Relaxed surfaces of CaCu5V2O12 (Pn-3)

Miller indices refer to the conventional cell with roughly a = 7.2 Å. A slab's termination, or an adsorbate's site, needn't be the most stable one. Unless it was free, the lattice is the bulk crystal's, which may come from another functional.

A (110) slab (4 Ca, 20 Cu, 48 O and 8 V atoms, net moment 3.7 μB), relaxed in r2SCAN with the first 34 atoms held:
80
Lattice="7.269 0 0 0 10.2799 0 0 0 24.7059" pbc="T T F"
O 1.882 4.454 10.923
O 5.387 9.594 10.923
Cu 0 0 11.02
V 3.635 0 11.02
Cu 1.817 2.57 11.02
Cu 5.452 2.57 11.02
Cu 0 5.14 11.02
V 3.635 5.14 11.02
Cu 1.817 7.71 11.02
Cu 5.452 7.71 11.02
O 1.882 0.686 11.116
O 5.387 5.825 11.116
O 4.187 3.606 11.964
O 3.082 8.746 11.964
O 6.716 3.515 12.056
O 0.553 8.655 12.056
O 4.051 0.848 12.65
O 3.218 5.988 12.65
O 6.852 0.94 12.741
O 0.417 6.08 12.741
O 1.753 2.474 12.904
O 5.516 7.613 12.904
Ca 1.817 0 13.59
Cu 5.452 0 13.59
V 0 2.57 13.59
Cu 3.635 2.57 13.59
Cu 1.817 5.14 13.59
Ca 5.452 5.14 13.59
V 0 7.71 13.59
Cu 3.635 7.71 13.59
O 5.516 2.666 14.275
O 1.753 7.806 14.275
O 0.417 4.2 14.438
O 6.852 9.34 14.438
O 0.655 1.345 7.388
O 6.614 6.485 7.388
O 3.273 0.955 7.562
O 3.996 6.095 7.562
O 5.485 2.221 7.765
O 1.784 7.361 7.765
Cu 1.833 0.103 8.201
Cu 5.436 5.243 8.201
V 7.058 2.404 8.419
V 0.211 7.544 8.419
Cu 3.668 2.512 8.455
Ca 2.016 5.046 8.47
Cu 3.601 7.652 8.455
Ca 5.253 10.185 8.47
O 7.03 4.198 8.579
O 0.239 9.338 8.579
O 1.914 2.716 9.158
O 4.197 4.231 9.218
O 5.355 7.856 9.158
O 3.072 9.371 9.218
O 6.792 1.608 9.968
O 0.477 6.748 9.968
O 4.243 1.389 10.141
O 3.026 6.529 10.141
O 3.209 4.321 14.533
O 4.06 9.461 14.533
O 0.504 1.492 15.148
O 6.765 6.632 15.148
O 3.037 1.595 15.241
O 4.232 6.735 15.241
Cu 1.646 2.48 16.132
Cu 5.623 7.62 16.132
V 3.407 4.934 16.164
Cu 0.012 5.022 16.201
V 3.862 10.074 16.164
Cu 7.257 10.162 16.201
Cu 5.558 2.72 16.341
Cu 1.711 7.86 16.341
O 5.184 4.631 16.435
O 2.085 9.771 16.435
O 5.307 0.824 16.511
O 1.962 5.964 16.511
O 0.186 3.306 16.954
O 2.895 3.536 17
O 7.083 8.446 16.954
O 4.374 8.676 17

A (110) slab (4 Ca, 20 Cu, 48 O and 8 V atoms, net moment 0.1 μB), relaxed in r2SCAN with the first 30 atoms held:
80
Lattice="7.269 0 0 0 10.2799 0 0 0 25.2999" pbc="T T F"
O 1.882 4.454 11.517
O 5.387 9.594 11.517
Cu 0 0 11.614
V 3.635 0 11.614
Cu 1.817 2.57 11.614
Cu 5.452 2.57 11.614
Cu 0 5.14 11.614
V 3.635 5.14 11.614
Cu 1.817 7.71 11.614
Cu 5.452 7.71 11.614
O 1.882 0.686 11.71
O 5.387 5.825 11.71
O 6.716 3.515 12.65
O 4.187 3.606 12.558
O 0.553 8.655 12.65
O 3.082 8.746 12.558
O 4.051 0.848 13.244
O 3.218 5.988 13.244
O 6.852 0.94 13.335
O 0.417 6.08 13.335
O 1.753 2.474 13.498
O 5.516 7.613 13.498
Ca 1.817 0 14.184
Cu 5.452 0 14.184
V 0 2.57 14.184
Cu 3.635 2.57 14.184
Cu 1.817 5.14 14.184
Ca 5.452 5.14 14.184
V 0 7.71 14.184
Cu 3.635 7.71 14.184
O 0.596 3.676 7.585
O 0.452 1.093 8.23
O 3.211 1.06 8.225
O 4.07 6.183 8.219
O 6.739 6.347 8.205
O 5.468 2.497 8.369
O 1.822 7.499 8.443
V 7.189 2.714 8.721
Ca 1.922 5.087 8.921
Cu 1.83 0.137 8.975
Cu 5.435 5.284 9.014
Ca 5.486 0.197 9.12
Cu 3.636 2.605 9.063
V 0.246 7.586 9.124
Cu 3.671 7.739 9.071
O 0.345 9.366 9.585
O 1.88 2.76 9.738
O 5.418 7.946 9.721
O 4.087 4.291 9.869
O 6.836 4.319 9.873
O 3.184 9.453 9.859
O 0.515 6.793 10.632
O 6.737 1.641 10.68
O 4.246 1.497 10.774
O 3.049 6.579 10.766
O 5.525 2.822 14.903
O 1.74 7.805 14.898
O 6.856 9.281 14.97
O 0.503 4.158 15.083
O 4.086 9.303 15.128
O 3.277 4.572 15.303
O 3.158 1.55 15.739
O 6.537 6.661 15.688
O 0.458 1.583 15.796
Cu 1.841 2.446 16.696
Cu 7.257 5.132 16.719
V 3.795 9.959 16.732
Cu 5.528 2.467 16.786
Cu 7.203 10.24 16.797
Cu 1.482 7.986 16.918
O 1.985 9.848 16.887
O 5.293 0.663 17.029
V 3.07 5.085 16.974
O 1.612 6.078 17.145
Cu 5.654 7.479 17.197
O 4.392 6.012 17.387
O 6.225 3.936 17.463
O 7.077 8.579 17.679
O 4.197 8.69 17.716
O 2.833 3.596 17.785

A (111) slab (6 Ca, 30 Cu, 72 O and 12 V atoms, net moment 6 μB), relaxed in r2SCAN with the first 46 atoms held:
120
Lattice="10.2799 0 0 5.14 8.9027 0 0 0 28.6595" pbc="T T F"
O 9.594 1.375 11.748
O 14.572 7.621 11.748
O 6.674 8.809 11.748
O 8.655 4.017 12.229
O 12.753 5.486 12.229
O 9.432 8.302 12.229
Cu 5.14 2.968 12.756
Cu 10.28 2.968 12.756
Cu 7.71 7.419 12.756
Cu 12.85 7.419 12.756
O 7.806 0.449 13.283
O 1.625 1.918 13.283
O 5.988 6.536 13.283
Ca 0 0 13.805
Cu 5.14 0 13.805
Cu 2.57 4.451 13.805
Cu 7.71 4.451 13.805
O 10.965 4.56 13.764
O 8.746 6.029 13.764
O 11.128 7.216 13.764
O 4.2 1.633 13.921
O 6.765 2.821 13.921
O 4.454 4.448 13.921
O 9.34 2.314 14.402
O 13.886 6.932 14.402
O 7.613 8.56 14.402
V 2.57 1.484 14.854
V 7.71 1.484 14.854
V 5.14 5.935 14.854
V 10.28 5.935 14.854
O 6.08 0.654 15.306
O 2.666 3.311 15.306
O 6.674 4.938 15.306
O 8.655 0.147 15.787
O 0.94 1.334 15.787
O 5.825 7.422 15.787
Ca 5.14 2.968 15.904
Cu 10.28 2.968 15.904
O 9.432 4.654 15.945
O 11.814 5.841 15.945
O 9.594 7.31 15.945
Cu 7.71 7.419 15.904
Cu 12.85 7.419 15.904
O 3.515 1.05 16.426
O 7.613 2.519 16.426
O 4.292 5.334 16.426
Ca 0 0 7.801
O 9.237 2.203 8.078
O 14.033 6.898 8.078
O 7.57 8.704 8.078
Cu 2.565 1.45 8.825
Cu 7.741 1.497 8.825
Cu 5.113 5.956 8.825
O 6.011 0.816 9.093
O 2.841 3.289 9.093
O 6.568 4.798 9.093
O 11.029 1.338 9.546
Cu 10.154 2.931 9.51
Cu 12.945 7.329 9.51
Cu 7.741 7.546 9.51
O 5.924 7.585 9.546
O 13.886 8.883 9.546
O 9.222 4.524 9.626
O 12.031 5.725 9.626
O 9.587 7.557 9.626
Ca 5.14 2.968 9.914
O 3.703 1.043 10.325
O 7.525 2.685 10.325
O 4.192 5.174 10.325
V 12.756 4.381 10.413
V 7.696 4.568 10.413
V 10.388 8.857 10.413
V 0 0 10.808
O 11.186 3.615 10.987
O 7.818 6.311 10.987
O 11.836 7.879 10.987
Ca 10.28 5.935 11.588
O 5.849 1.469 11.717
O 3.488 3.103 11.717
O 6.083 4.331 11.717
Cu 2.65 1.466 11.789
Cu 7.685 1.562 11.789
Cu 5.085 5.875 11.789
Cu 0 0 17.045
Cu 5.098 0.034 16.971
Cu 7.701 4.398 16.971
Cu 2.621 4.47 16.971
O 11.139 3.623 17.455
O 7.848 6.347 17.455
O 11.852 7.835 17.455
Ca 10.28 5.935 17.83
O 5.808 1.59 17.886
O 3.613 3.078 17.886
O 5.999 4.235 17.886
Cu 2.637 1.54 18.058
Cu 7.627 1.514 18.058
Cu 5.155 5.849 18.058
O 9.53 1.519 18.281
O 14.48 7.493 18.281
O 6.831 8.793 18.281
O 8.891 4.052 18.739
O 12.605 5.674 18.739
O 9.344 8.08 18.739
V 10.345 2.966 18.862
V 7.676 7.363 18.862
V 12.819 7.476 18.862
V 5.14 2.968 19.4
O 7.474 0.297 19.508
O 1.66 2.282 19.508
O 6.286 6.324 19.508
Cu 12.623 4.109 20.005
Cu 7.527 4.819 20.005
Cu 10.69 8.877 20.005
O 4.613 1.53 20.167
O 6.648 3.229 20.167
O 4.159 4.143 20.167
O 10.798 4.199 20.319
O 8.517 6.354 20.319
O 11.524 7.252 20.319
Cu 10.28 5.935 20.697

A (100) slab (4 Ca, 20 Cu, 48 O and 8 V atoms, net moment 4 μB), relaxed in r2SCAN with the first 28 atoms held:
80
Lattice="7.269 0 0 0 7.269 0 0 0 29.558" pbc="T T F"
O 6.716 0.417 12.897
O 4.187 3.218 12.897
O 4.187 0.417 13.026
Cu 1.817 1.817 12.962
Cu 5.452 1.817 12.962
O 6.716 3.218 13.026
Cu 1.817 5.452 12.962
Ca 5.452 5.452 12.962
O 0.417 5.387 14.226
O 3.218 5.516 14.226
O 1.882 0.553 14.362
O 1.753 3.082 14.362
Cu 0 0 14.779
V 3.635 0 14.779
V 0 3.635 14.779
Cu 3.635 3.635 14.779
O 5.516 4.187 15.196
O 5.387 6.716 15.196
O 4.051 1.753 15.332
O 6.852 1.882 15.332
O 0.553 4.051 16.532
O 3.082 6.852 16.532
Ca 1.817 1.817 16.596
Cu 5.452 1.817 16.596
Cu 1.817 5.452 16.596
Cu 5.452 5.452 16.596
O 3.082 4.051 16.661
O 0.553 6.852 16.661
O 3.827 6.131 6.686
O 2.602 1.35 7.258
V 3.703 0.212 7.725
Cu 4.109 4.629 7.715
O 5.553 3.62 7.894
O 5.177 0.977 8.158
Ca 1.637 2.055 9.175
Cu 5.147 2.479 9.211
O 2.98 4.085 9.182
Cu 1.749 5.437 9.316
O 3.008 6.821 9.27
O 0.478 4.143 9.355
O 0.395 6.685 9.41
Cu 6.238 5.388 9.58
O 5.288 3.903 10.443
O 6.961 1.729 10.522
O 3.909 1.854 10.465
O 5.518 6.654 10.788
Cu 3.655 7.26 11.106
V 7.26 0.174 11.176
Cu 0.026 3.65 11.208
V 3.551 3.599 11.261
O 1.903 3.034 11.503
O 1.75 0.46 11.58
O 3.235 5.338 11.66
O 0.407 5.451 11.771
O 4.041 1.816 17.787
O 6.869 1.703 17.898
O 5.385 4.095 17.978
O 5.537 6.668 18.055
V 7.186 7.234 18.297
Cu 3.66 0.015 18.35
V 3.626 3.808 18.382
Cu 0.02 3.625 18.452
O 1.884 3.02 18.77
O 3.327 5.364 19.036
O 1.653 0.269 19.115
O 0.275 5.489 19.093
Cu 2.603 1.753 19.979
O 4.03 3.05 20.148
O 4.112 0.509 20.203
Cu 5.384 1.802 20.242
O 6.642 3.186 20.288
Cu 1.513 6.113 20.347
O 6.615 0.45 20.376
Ca 5.271 5.69 20.383
O 1.542 4.612 21.4
O 1.919 7.255 21.664
Cu 0.474 0.994 21.843
V 0.068 3.846 21.833
O 6.236 4.984 22.3
O 0.192 2.497 22.872
